Relaxed structures: amorphous Si62Mg29B9 oxide

A learned potential made each cell by melting and quenching, and DFT then relaxed it at 0 K.

A cell of the glass, with its volume free (B4Mg11O63Si23), relaxed in r2SCAN+rVV10:
101
Lattice="10.9982 0 0 0 10.9982 0 0 0 10.9982" pbc="T T T"
O 9.205 0.714 0.123
O 10.986 6.571 0.229
O 0.785 1.536 0.346
O 1.891 8.221 0.262
Si 7.838 1.561 0.432
O 6.144 9.285 0.516
Si 1.564 6.7 0.644
Mg 1.937 10.078 0.626
O 3.585 0.117 0.896
O 8.199 5.47 0.917
O 8.567 8.249 0.879
Si 9.128 4.15 0.984
O 4.894 4.923 1.158
O 6.675 0.857 1.286
O 8.25 2.841 1.368
Mg 4.643 1.777 1.489
Mg 9.514 6.781 1.65
Si 7.273 8.8 1.561
Mg 6.517 5.61 1.81
Si 1.291 1.661 1.866
O 2.706 2.379 2.078
O 1.299 0.052 2.328
O 1.643 6.457 2.265
O 10.001 4.64 2.376
O 6.395 7.653 2.534
O 7.715 9.8 2.827
O 0.201 2.335 2.877
O 3.892 7.713 2.959
O 5.616 2.37 3.138
Mg 7.073 0.868 3.224
Si 2.37 7.409 3.327
O 10.271 9.796 3.356
Si 10.611 3.691 3.526
O 1.615 8.788 3.454
O 6.793 4.851 3.6
O 8.945 7.46 3.562
Si 0.8 10.16 3.612
Si 5.281 8.017 3.721
Mg 2.753 3.206 3.826
Si 8.898 9.084 3.785
Si 5.644 3.75 3.975
O 4.179 4.464 3.998
O 0.99 4.42 4.119
O 5.328 9.569 4.233
O 8.633 1.151 4.268
Mg 7.627 6.31 4.643
O 9.61 3.505 4.764
O 2.337 6.606 4.76
O 5.474 7.023 4.978
O 1.169 10.825 4.995
O 2.702 1.99 5.245
Si 1.269 5.48 5.324
O 8.535 9.418 5.314
Si 9.141 2.053 5.455
Mg 4.093 5.648 5.5
O 5.986 0.731 5.58
O 5.855 3.404 5.574
Si 5.162 10.324 5.696
Si 2.328 0.592 5.868
O 0 6.098 5.998
O 3.597 10.568 5.971
O 10.437 1.643 6.347
O 2.319 4.733 6.302
Si 6.364 2.124 6.401
O 7.726 7.163 6.39
O 7.959 2.26 6.564
Si 8.556 8.528 6.681
O 5.76 9.347 6.835
O 10.082 8.204 7.113
Mg 5.915 7.292 7.155
O 4.675 5.768 7.325
O 1.675 0.746 7.361
B 2.217 3.919 7.438
Si 10.548 6.681 7.501
Si 0.422 1.752 7.616
O 1.05 3.277 7.72
O 5.65 2.149 7.851
O 7.939 9.385 7.881
B 6.567 9.576 8.139
O 9.521 5.683 8.167
O 3.283 3.962 8.253
B 4.282 4.942 8.33
O 0.741 6.879 8.593
O 6.321 10.801 8.763
O 6.028 8.375 8.93
O 10.65 1.38 8.971
Si 6.016 1.297 9.178
O 4.83 5.056 9.563
Mg 10.601 5.277 9.691
Mg 0.373 8.331 9.884
O 7.205 2.022 9.992
O 4.122 9.815 10.014
O 4.723 1.213 10.208
Si 5.231 8.642 10.326
Si 10.678 0.703 10.437
O 0.323 10.212 10.4
B 4.167 0.026 10.689
O 10.108 3.844 10.795
O 2.576 5.645 10.937
Si 4.229 5.669 10.934
O 4.635 7.264 10.885

A cell of the glass, with its volume free (B4Mg11O63Si23), relaxed in r2SCAN+rVV10:
101
Lattice="10.7409 0 0 0 10.7409 0 0 0 10.7409" pbc="T T T"
O 10.319 5.399 0.09
O 5.925 7.941 0.213
O 9.936 8.4 0.153
O 1.738 3.343 0.415
B 5.24 6.82 0.463
O 8.737 1.283 0.613
Mg 1.19 1.425 0.712
Si 6.425 9.376 0.705
Mg 0.617 7.145 0.777
O 8.178 6.561 0.934
Si 8.889 7.991 1.278
O 3.906 3.696 1.483
O 2.109 5.766 1.525
O 2.175 8.253 1.478
O 4.528 6.694 1.62
O 7.767 9.103 1.561
O 5.341 10.098 1.623
Si 2.312 4.148 1.67
Si 3.042 7.057 2.135
Si 9.019 1.606 2.166
O 10.628 1.902 2.194
O 1.498 0.31 2.473
O 5.286 1.708 2.592
O 6.241 4.25 2.574
O 9.943 7.758 2.557
Si 4.94 3.29 2.674
O 8.285 2.823 2.847
Si 5.188 0.128 3.031
O 8.793 0.284 3.028
B 0.615 1.075 3.098
O 1.833 3.767 3.152
Mg 2.315 9.398 3.19
Si 7.4 3.887 3.665
O 3.004 7.363 3.688
O 3.938 10.296 3.829
O 6.442 10.455 4.038
O 4.266 3.591 4.114
O 8.354 5.106 4.097
Si 9.975 8.126 4.159
O 0.3 1.182 4.424
Si 8.054 10.458 4.366
O 8.615 8.916 4.486
O 0.614 8.965 4.542
Si 1.611 4.073 4.74
O 0.001 4.232 4.821
O 6.661 3.294 4.982
O 10.106 6.784 5.02
Si 9.569 5.273 5.165
Si 5.088 2.984 5.414
Mg 3.342 6.958 5.548
O 4.805 1.434 5.634
O 2.012 2.687 5.599
O 2.402 5.176 5.581
O 8.338 0.497 5.691
Mg 5.022 10.235 5.653
Si 1.199 1.29 5.754
O 5.067 8.211 5.829
O 1.968 10.629 5.991
Si 1.178 9.148 6.165
O 2.211 8.063 6.603
O 9.1 5.016 6.676
O 4.599 3.612 6.806
O 7.105 6.638 6.789
O 0.259 1.472 7.114
Si 5.74 7.466 7.066
O 10.633 9.303 7.126
Mg 9.395 0.096 7.15
Mg 2.753 4.059 7.254
O 5.768 0.116 7.536
O 4.599 6.352 7.541
Si 7.929 5.54 7.648
Mg 4.773 1.807 7.693
O 0.718 3.911 8.091
O 6.984 4.31 8.077
O 6.05 8.408 8.333
O 2.56 2.183 8.391
Si 0.919 2.36 8.386
Si 5.686 9.912 8.807
O 8.11 2.145 8.983
O 8.57 6.161 9.015
O 3.003 4.918 9.076
Si 4.069 6.121 9.067
Mg 10.534 8.945 9.126
O 9.315 10.553 9.075
O 4.174 10.094 9.348
Si 6.996 3.317 9.361
O 5.5 2.684 9.511
Mg 1.006 5.186 9.492
O 1.094 7.258 9.476
O 3.442 7.556 9.534
B 2.192 8.07 9.486
O 1.925 9.455 9.6
O 0.028 1.809 9.709
Si 9.158 1.224 9.794
B 2.977 10.396 9.895
O 6.656 10.23 10.088
Mg 3.555 2.752 10.184
O 5.202 5.854 10.206
Si 8.731 5.518 10.535
O 2.778 0.777 10.601
O 7.775 4.173 10.555

A cell of the glass, with its volume free (B4Mg11O63Si23), relaxed in r2SCAN+rVV10:
101
Lattice="10.8399 0 0 0 10.8399 0 0 0 10.8399" pbc="T T T"
Mg 1.146 5.909 0.326
Si 4.564 6.25 0.293
O 1.253 10.374 0.315
B 9.51 3.006 0.542
Si 8.596 8.216 0.463
O 1.176 7.747 0.726
O 7.275 9.115 0.705
O 6.29 0.507 0.953
O 9.815 9.115 0.962
O 10.747 2.9 1.133
O 3.185 6.04 1.11
O 5.893 5.943 1.176
Si 0.614 9.126 1.182
Mg 6.216 2.389 1.31
O 8.425 6.829 1.331
O 8.38 3.032 1.354
Si 6.507 10.044 1.868
O 1.337 4.919 2.07
Si 7.139 6.245 2.146
O 5.142 9.212 2.215
Si 0.505 3.621 2.463
O 4.949 2.87 2.595
Si 2.76 5.941 2.75
O 0.784 9.541 2.758
Si 8.49 3.598 2.92
O 7.555 4.922 2.969
O 4.059 6.944 3.148
O 1.235 2.409 3.191
O 6.715 7.389 3.238
O 7.355 10.191 3.234
O 9.993 4.075 3.264
Si 5.15 8.04 3.346
O 1.597 6.919 3.422
O 3.244 4.674 3.673
O 7.893 2.487 3.878
Si 4.279 3.418 3.902
Mg 8.405 8.632 4.194
Si 0.416 9.993 4.264
O 9.758 7.047 4.43
O 9.687 10.299 4.428
Mg 8.088 0.656 4.548
Si 1.722 1.89 4.633
Si 0.539 7.148 4.583
O 1.455 0.299 4.747
O 3.263 2.352 4.746
O 5.03 8.679 4.8
O 5.273 3.742 5.144
O 0.749 8.664 5.269
Mg 7.183 3.401 5.573
O 0.931 5.992 5.716
B 5.952 9.144 5.668
O 0.866 2.603 5.789
O 7.228 8.706 5.782
Mg 9.201 5.692 5.863
O 9.267 3.697 6.036
O 6.952 1.463 6.195
B 2.261 5.848 6.194
O 3.114 6.948 6.205
O 7.298 5.325 6.253
O 5.475 10.15 6.471
Mg 4.023 3.527 6.617
Si 10.408 2.827 6.73
O 2.563 4.767 6.937
Si 5.746 0.781 6.966
O 4.215 1.522 7.017
O 9.387 9.637 7.242
O 9.911 1.388 7.269
O 9.464 6.967 7.446
B 2.908 7.593 7.423
Mg 0.153 8.493 7.368
Si 6.751 5.421 7.739
Mg 7.861 8.548 7.655
O 0.164 3.67 8.01
O 5.693 4.149 7.976
O 6.009 6.831 8.026
O 1.687 7.387 8.031
O 3.895 8.348 7.99
Si 9.731 0.05 8.187
Mg 1.227 5.403 8.385
O 0.468 10.307 8.594
O 5.665 0.815 8.68
Si 4.062 1.28 8.669
Si 5.238 8.04 8.844
O 7.961 5.356 8.856
O 6.371 9.162 8.856
Si 9.204 6.415 8.976
O 2.995 0.227 9.215
O 3.841 2.783 9.184
O 8.734 0.209 9.399
Si 5.104 3.794 9.517
Si 0.368 3.217 9.602
Si 1.42 0.199 9.716
O 0.946 1.724 9.671
O 10.553 5.992 9.665
O 8.624 7.787 9.723
O 4.426 5.185 9.931
O 1.461 4.297 10.05
Mg 6.946 10.702 9.983
O 9.591 3.165 10.052
O 4.769 7.653 10.358
O 6.159 3.168 10.457

A cell of the glass, with its volume free (B4Mg11O65Si24), relaxed in r2SCAN+rVV10:
104
Lattice="11.056 0 0 0 11.056 0 0 0 11.056" pbc="T T T"
O 6.392 1.718 0.101
Mg 3.989 7.057 0.145
O 0.152 9.663 0.06
O 2.284 0.114 0.186
Mg 4.429 1.216 0.247
O 9.063 8.251 0.216
Mg 2.721 4.393 0.411
O 0.15 6.747 0.402
Si 9.584 6.742 0.466
O 0.386 1.945 0.585
B 5.999 9.086 0.587
Si 1.63 9.758 0.626
O 4.537 5.176 0.67
O 9.452 3.297 0.809
O 9.164 11.018 0.84
O 4.945 8.411 1.14
Mg 7.426 0.482 1.242
B 10.568 2.666 1.344
O 6.795 9.735 1.458
O 6.933 4.998 1.92
Si 5.344 4.66 1.954
O 9.46 6.048 1.985
O 5.006 0.507 2.137
O 5.113 3.075 2.197
O 1.824 9.652 2.22
O 2.008 4.816 2.306
O 2.897 7.242 2.476
O 10.702 2.903 2.687
O 7.344 1.69 2.839
Si 8.098 5.641 2.828
Mg 5.305 9.603 2.825
Si 5.713 1.738 2.911
Mg 0.069 4.827 2.991
O 4.611 5.36 3.242
Si 3.04 5.749 3.154
O 7.577 7.081 3.335
Si 2.441 8.611 3.285
Mg 8.906 2.64 3.521
O 8.619 4.619 3.97
O 3.7 9.217 4.077
O 1.232 8.13 4.266
O 5.316 1.641 4.475
O 6.28 8.985 4.629
O 10.999 5.847 4.731
O 2.564 5.879 4.707
Si 7.504 7.97 4.669
O 8.956 8.644 4.955
Si 1.241 6.731 5.1
O 9.862 1.947 5.235
O 10.496 10.752 5.284
B 10.796 0.967 5.646
Mg 9.233 5.551 5.737
O 7.421 6.766 5.844
Mg 4.67 8.863 5.753
Si 5.83 1.947 5.951
Si 9.594 9.644 6.05
O 7.456 2.078 6.059
O 5.273 3.409 6.339
O 0.781 1.343 6.425
O 4.787 7.034 6.538
Si 8.954 2.398 6.577
O 1.503 7.222 6.66
O 9.312 3.918 6.828
O 5.272 0.795 6.901
O 8.398 10.284 6.95
Si 6.289 6.703 7.056
O 10.619 8.933 7.062
O 2.83 0.034 7.43
O 10.149 6.348 7.356
O 2.764 2.619 7.558
O 1.65 4.777 7.588
Si 0.13 7.529 7.57
Si 1.837 1.292 7.659
B 2.678 3.964 7.743
O 9.465 1.391 7.751
Si 5.37 4.04 7.818
O 6.42 5.257 7.764
O 4.874 9.545 7.784
Mg 10.825 4.576 7.915
Mg 3.202 6.502 7.908
Si 4.369 0.054 8.037
O 3.88 4.636 8.118
O 6.749 7.831 8.125
Si 8.618 0.093 8.329
O 7.287 0.786 8.897
O 5.718 2.938 8.906
Si 5.513 8.514 8.948
O 0.759 7.643 9.039
O 1.164 1.291 9.139
O 4.354 7.451 9.279
O 9.323 10.184 9.397
O 4.431 0.478 9.528
Si 6.888 2.151 9.714
O 8.112 3.215 9.662
O 10.711 3.994 9.675
O 2.385 5.963 10.343
O 6.166 9.198 10.251
Si 9.308 4.021 10.396
Si 1.339 7.156 10.459
O 8.872 5.618 10.597
Si 1.624 1.539 10.694
O 2.856 2.552 10.928
O 2.283 8.395 11.027
Si 9.598 9.82 10.986

A cell of the glass, with its volume free (B2Mg11O62Si24), relaxed in r2SCAN+rVV10:
99
Lattice="11.1656 0 0 0 11.1656 0 0 0 11.1656" pbc="T T T"
O 3.632 6.116 0.189
Si 7.102 4.095 0.267
O 3.63 9.238 0.331
O 6.128 6.882 0.447
O 5.532 4.3 0.671
Mg 10.581 8.674 0.765
Mg 1.843 6.124 0.898
O 10.872 10.552 0.862
Si 4.976 5.811 0.995
Si 9.319 10.858 0.95
O 8.553 9.453 1.289
O 8.034 4.537 1.51
O 0.629 7.473 1.652
Si 3.665 9.961 1.781
O 2.667 0.087 1.855
O 8.896 0.765 2.106
Mg 6.907 9.107 2.181
O 5.203 10.123 2.217
O 0.244 1.47 2.553
O 4.811 5.951 2.594
O 2.189 5.422 2.676
Si 1.435 0.432 2.905
B 0.392 7.039 2.932
Si 8.061 3.874 3.017
O 3.152 8.959 3.031
O 10.517 6.166 3.113
Si 9.888 1.513 3.153
O 9.474 3.063 3.177
O 6.808 2.972 3.291
Si 3.58 5.271 3.441
O 0.849 10.153 3.406
O 3.806 3.69 3.794
Mg 5.202 2.388 3.969
O 1.005 7.61 4.045
O 6.623 8.604 4.027
Si 1.806 9.009 4.029
O 8.287 5.135 4.054
O 2.137 1.139 4.178
Mg 4.816 9.548 4.158
Si 9.731 5.717 4.45
O 9.861 0.851 4.645
Mg 2.269 2.97 4.73
O 4.902 0.32 4.786
O 3.691 6.047 4.899
O 10.625 4.636 5.269
B 6.398 8.315 5.333
O 9.626 6.963 5.447
O 9.288 9.552 5.435
O 7.485 0.288 5.486
O 2.413 9.46 5.451
Mg 2.962 0.331 5.747
O 5.144 8.558 5.842
Si 9.082 11.15 5.797
Si 6.014 0.665 5.933
O 1.906 4.585 6.028
O 5.787 2.318 6.099
Si 8.933 8.181 6.196
O 3.215 2.237 6.258
O 7.33 7.908 6.275
Si 3.267 5.525 6.362
Si 0.355 4.536 6.58
Si 4.468 2.839 7.019
O 4.341 4.464 7.026
O 0.002 3.097 7.229
O 9.446 0.198 7.318
O 5.529 11.118 7.308
O 3.094 6.77 7.378
Mg 2.144 9.044 7.359
Mg 4.903 7.888 7.627
O 2.615 11.139 7.576
O 0.294 5.697 7.686
O 9.453 8.202 7.737
O 0.644 9.871 8.383
O 4.703 2.177 8.498
Si 1.513 0.029 8.733
Si 5.501 0.764 8.73
Si 10.878 2.652 8.774
Mg 9.978 10.298 8.841
O 3.527 8.788 8.914
O 7.042 1.113 8.978
O 0.537 1.298 9.036
O 9.322 2.453 9.142
O 5.298 6.659 9.071
Si 0.186 5.536 9.319
Si 9.252 7.63 9.265
Mg 3.297 6.721 9.507
O 7.659 7.599 9.518
O 9.894 6.185 9.62
O 0.211 3.937 9.662
O 4.933 10.914 9.845
Si 8.192 1.641 9.959
Si 6.57 6.538 10.037
Si 3.606 9.974 10.044
O 7.28 5.067 10.128
O 1.39 6.264 10.078
O 9.942 8.762 10.121
O 2.333 10.956 10.117
O 8.87 0.307 10.606
O 7.472 2.575 11.051
